Relaxed structures: Hg0.1875Zn0.25Cd0.4375Mg0.125Te/CdTe on Hg0.1875Zn0.25Cd0.4375Mg0.125Te(001)

Each layer is strained to the substrate's lattice, and an alloy is one quasirandom cell.

Bulk Hg0.1875Zn0.25Cd0.4375Mg0.125Te, strained in its (001) plane (7 Cd, 3 Hg, 2 Mg, 16 Te and 4 Zn atoms), relaxed in r2SCAN+rVV10:
32
Lattice="9.0651 0 0 0 9.0651 0 0 0 12.8088" pbc="T T T"
Zn 4.51 4.551 0.846
Zn 4.513 9.044 0.834
Cd 0.021 4.546 0.85
Hg 0.023 9.05 0.85
Te 6.684 0.029 2.34
Te 6.687 4.517 2.359
Te 2.376 4.641 2.432
Te 2.375 8.958 2.404
Hg 2.331 2.254 3.967
Mg 6.746 2.262 3.974
Zn 2.333 6.817 3.979
Cd 6.768 6.817 3.987
Te 9.034 2.243 5.541
Te 0.12 6.838 5.467
Te 4.44 6.899 5.598
Te 4.569 2.157 5.683
Cd 0.019 4.561 7.144
Cd 4.521 4.551 7.163
Zn 4.505 9.04 7.181
Mg 0.001 9.058 7.172
Te 2.347 9.056 8.705
Te 6.696 9.051 8.688
Te 2.274 4.534 8.824
Te 6.798 4.533 8.804
Hg 2.342 2.221 10.44
Cd 6.714 2.225 10.433
Cd 2.338 6.833 10.434
Cd 6.722 6.828 10.424
Te 9.061 2.262 12.008
Te 9.06 6.799 11.979
Te 4.519 2.262 12.233
Te 4.531 6.799 12.197

Bulk CdTe, strained in its (001) plane (CdTe), relaxed in r2SCAN+rVV10:
{"group": "I-4m2", "cell": {"a": 4.533, "c": 6.686}, "sites": [["Cd", "2a", 0, 0, 0], ["Te", "2d", 0, 0.5, 0.75]]}

A superlattice of the two layers (33 Cd, 5 Hg, 3 Mg, 48 Te and 7 Zn atoms), relaxed in r2SCAN:
96
Lattice="9.0651 0 0 0 9.0651 0 0 0 39.2702" pbc="T T T"
Cd 0.017 4.552 0.824
Zn 4.508 4.559 0.796
Hg 0.023 9.049 0.776
Zn 4.509 9.045 0.762
Te 6.682 0.031 2.27
Te 6.678 4.517 2.321
Te 2.375 8.961 2.343
Te 2.381 4.649 2.394
Hg 2.336 2.254 3.922
Mg 6.753 2.254 3.919
Zn 2.333 6.828 3.937
Cd 6.763 6.827 3.936
Te 0.116 6.841 5.424
Te 9.033 2.238 5.494
Te 4.58 2.158 5.635
Te 4.44 6.905 5.558
Cd 0.016 4.557 7.102
Cd 4.52 4.552 7.125
Zn 4.51 9.046 7.142
Mg 0.007 9.057 7.123
Te 6.705 9.053 8.644
Te 2.347 9.058 8.662
Te 2.27 4.534 8.79
Te 6.796 4.534 8.772
Hg 2.343 2.219 10.411
Cd 6.714 2.222 10.401
Cd 2.336 6.838 10.402
Cd 6.722 6.834 10.391
Te 9.06 2.246 11.978
Te 9.059 6.817 11.951
Te 4.52 2.255 12.209
Te 4.531 6.805 12.172
Cd 0.017 4.545 13.603
Zn 4.514 4.551 13.629
Zn 4.516 9.042 13.64
Hg 0.02 9.053 13.663
Te 6.7 4.506 15.13
Te 6.682 0.023 15.165
Te 2.363 4.641 15.193
Te 2.378 8.959 15.224
Hg 2.321 2.276 16.763
Mg 6.773 2.276 16.773
Zn 2.317 6.792 16.773
Cd 6.779 6.789 16.789
Te 0.122 6.793 18.284
Te 9.045 2.267 18.362
Te 4.434 6.789 18.372
Te 4.584 2.27 18.458
Cd 0.026 4.552 20.015
Cd 0.025 9.04 20.011
Cd 4.519 4.555 20.088
Cd 4.519 9.035 20.082
Te 2.252 4.534 21.747
Te 6.826 4.553 21.707
Te 6.824 9.043 21.703
Te 2.252 9.062 21.742
Cd 2.263 2.264 23.414
Cd 6.812 2.265 23.369
Cd 2.261 6.798 23.419
Cd 6.811 6.799 23.412
Te 4.549 2.265 25.064
Te 9.057 2.265 25.078
Te 0.001 6.797 25.096
Te 4.538 6.797 25.08
Cd -0.001 0.003 26.761
Cd 4.537 0.003 26.754
Cd 4.537 4.527 26.756
Cd 9.064 4.526 26.763
Te 2.267 0 28.431
Te 6.8 0 28.435
Te 2.267 4.531 28.434
Te 6.8 4.532 28.438
Cd 2.257 2.264 30.111
Cd 6.806 2.264 30.112
Cd 2.256 6.8 30.113
Cd 6.805 6.8 30.113
Te 4.531 2.263 31.771
Te 9.063 2.264 31.803
Te 4.532 6.802 31.776
Te 9.061 6.802 31.808
Cd 4.533 4.53 33.44
Cd 4.533 0.003 33.452
Cd 9.056 0.004 33.497
Cd 9.057 4.53 33.487
Te 2.284 0.006 35.145
Te 2.286 4.53 35.131
Te 6.77 4.519 35.149
Te 6.77 0.018 35.163
Cd 2.32 2.273 36.822
Cd 2.321 6.796 36.807
Cd 6.729 6.796 36.81
Cd 6.722 2.274 36.868
Te 0.01 2.29 38.424
Te 9.059 6.778 38.382
Te 4.495 2.277 38.629
Te 4.523 6.794 38.58
